Relaxed crystal structures

Ba2CuO4 (I4/mmm), relaxed in r2SCAN+rVV10:
{"group": "I4/mmm", "cell": {"a": 3.988, "c": 12.86}, "sites": [["Ba", "4e", 0, 0, 0.3577], ["Cu", "2a", 0, 0, 0], ["O", "4c", 0, 0.5, 0], ["O", "4e", 0, 0, 0.1473]]}

La4Bi2O (I4mm), relaxed in r2SCAN+rVV10:
{"group": "I4mm", "cell": {"a": 4.708, "c": 18.761}, "sites": [["La", "4b", 0, 0.5, 0], ["La", "2a", 0, 0, 0.171], ["La", "2a", 0, 0, 0.8139], ["Bi", "2a", 0, 0, 0.3624], ["Bi", "2a", 0, 0, 0.6366], ["O", "2a", 0, 0, 0.0411]]}

La4Bi2O (Cmcm), no spin, relaxed in r2SCAN+rVV10:
{"group": "Cmcm", "cell": {"a": 6.672, "b": 18.611, "c": 6.673}, "sites": [["La", "8d", 0.25, 0.25, 0], ["La", "4c", 0, 0.4228, 0.25], ["La", "4c", 0, 0.0712, 0.25], ["Bi", "4c", 0, 0.6096, 0.25], ["Bi", "4c", 0, 0.8903, 0.25], ["O", "4c", 0, 0.3006, 0.25]]}

La4Sn2O (I4/mmm), relaxed in r2SCAN+rVV10:
{"group": "I4/mmm", "cell": {"a": 4.834, "c": 17.748}, "sites": [["La", "4c", 0, 0.5, 0], ["La", "4e", 0, 0, 0.1761], ["Sn", "4e", 0, 0, 0.3621], ["O", "2a", 0, 0, 0]]}

Sr2HfO4 (I4/mmm), relaxed in r2SCAN+rVV10:
{"group": "I4/mmm", "cell": {"a": 4.077, "c": 12.711}, "sites": [["Sr", "4e", 0, 0, 0.3527], ["Hf", "2a", 0, 0, 0], ["O", "4c", 0, 0.5, 0], ["O", "4e", 0, 0, 0.1646]]}

Sr2MoO4 (I4/mmm), relaxed in PBEsol:
{"group": "I4/mmm", "cell": {"a": 3.878, "c": 12.796}, "sites": [["Sr", "4e", 0, 0, 0.3513], ["Mo", "2a", 0, 0, 0], ["O", "4c", 0, 0.5, 0], ["O", "4e", 0, 0, 0.1637]]}
